Relaxed structures: Fm-3m Pb(111) on P63/mmc CaIn2P2(0001)

4 cells of Pb(111) on 3 of CaIn2P2(0001), with [1-10] along [1-100]; the film is strained by −0.4% and −0.4% in the plane and +0.7% along its normal. The learned potential PET-MAD placed the film on the substrate, for up to three pairs of terminations. DFT then relaxed up to 6 Å on each side of the interface, with the rest of the substrate held and the rest of the film rigid, and the same atoms of each slab alone.

The interface (Ca9In18P18Pb20), relaxed in r2SCAN+rVV10:
65
Lattice="0 6.9899 0 -6.0534 -3.4949 0 0 0 51.2" pbc="T T F"
In -4.036 -2.331 6.728
In -2.018 1.164 6.728
In 0 4.659 6.728
P -6.053 -1.163 7.984
P -2.017 -1.163 7.984
P -4.035 2.332 7.984
Ca -6.052 -3.492 9.712
Ca -4.034 0.003 9.712
Ca -2.016 3.498 9.712
P -4.036 -2.33 11.53
P -2.018 1.165 11.53
P 0 4.66 11.53
In -2.018 -1.165 12.707
In -4.036 2.33 12.707
In 0 2.33 12.707
In -2.018 -1.165 15.486
In -4.036 2.33 15.486
In 0 2.33 15.486
P -4.036 -2.33 16.663
P -2.018 1.165 16.663
P 0 4.66 16.663
Ca -4.036 0 18.452
Ca 0 0 18.452
Ca -2.018 3.495 18.452
P -2.018 -1.165 20.241
P -4.036 2.33 20.241
P 0 2.33 20.241
In -4.036 -2.33 21.418
In -2.018 1.165 21.418
In 0 4.66 21.418
In -4.036 -2.33 24.197
In -2.018 1.165 24.197
In 0 4.66 24.197
P -2.018 -1.165 25.374
P -4.036 2.33 25.374
P 0 2.33 25.374
Ca -4.032 0 27.154
Ca -2.012 3.49 27.168
Ca 0.001 6.986 27.168
P -4.031 -2.326 28.923
P -6.044 1.155 28.949
P -2.015 1.155 28.951
In -4.029 2.326 30.133
In -2.028 5.817 30.149
In -6.027 -1.168 30.155
Pb -4.009 -0.196 32.985
Pb -0.828 1.595 32.986
Pb -3.963 3.156 33.009
Pb -1.099 5.127 32.957
Pb -5.919 -0.342 35.814
Pb -3.058 1.625 35.887
Pb -2.791 5.214 35.854
Pb -5.961 3.345 36.005
Pb -4.9 -1.836 38.806
Pb -1.873 -0.088 38.806
Pb -4.9 1.659 38.806
Pb -1.873 3.407 38.806
Pb -3.894 -0.089 41.742
Pb -0.868 1.658 41.742
Pb -3.894 3.406 41.742
Pb -0.868 5.153 41.742
Pb -5.906 -0.091 44.514
Pb -2.879 1.657 44.514
Pb -5.906 3.404 44.514
Pb -2.879 5.152 44.514

The strained slab of Fm-3m Pb(111) alone (Pb20), relaxed in r2SCAN+rVV10:
20
Lattice="0 6.9899 0 -6.0534 -3.4949 0 0 0 25.6" pbc="T T F"
Pb -3.973 -0.244 7.213
Pb -0.937 1.5 7.212
Pb -3.965 3.248 7.213
Pb -0.944 4.999 7.212
Pb -5.98 -0.255 9.902
Pb -2.967 1.502 9.902
Pb -5.993 3.249 9.902
Pb -2.95 4.989 9.902
Pb -4.946 -1.966 12.791
Pb -1.919 -0.218 12.791
Pb -4.946 1.529 12.791
Pb -1.919 3.277 12.791
Pb -3.94 -0.219 15.727
Pb -0.913 1.528 15.727
Pb -3.94 3.276 15.727
Pb -0.913 5.023 15.727
Pb -5.951 -0.22 18.5
Pb -2.925 1.527 18.5
Pb -5.951 3.274 18.5
Pb -2.925 5.022 18.5
